Relaxed crystal structures

Co7Ir (P-6m2), relaxed in r2SCAN:
{"group": "P-6m2", "cell": {"a": 5.046, "c": 4.069}, "sites": [["Ir", "1a", 0, 0, 0], ["Co", "3j", 0.5001, 0.4999, 0], ["Co", "1f", "2/3", "1/3", 0.5], ["Co", "3k", 0.1712, 0.8288, 0.5]]}

Cs5Bi2 (R-3m), relaxed in r2SCAN:
{"group": "R-3m", "cell": {"a": 6.675, "c": 61.778}, "sites": [["Cs", "6c", 0, 0, 0.0498], ["Cs", "6c", 0, 0, 0.157], ["Cs", "6c", 0, 0, 0.2205], ["Cs", "6c", 0, 0, 0.3496], ["Cs", "6c", 0, 0, 0.4144], ["Bi", "6c", 0, 0, 0.285], ["Bi", "6c", 0, 0, 0.4748]]}

Cs3Bi (P63/mmc), no spin, relaxed in r2SCAN:
{"group": "P6_3/mmc", "cell": {"a": 6.752, "c": 11.933}, "sites": [["Cs", "2b", 0, 0, 0.25], ["Cs", "4f", "1/3", "2/3", 0.5835], ["Bi", "2c", "1/3", "2/3", 0.25]]}
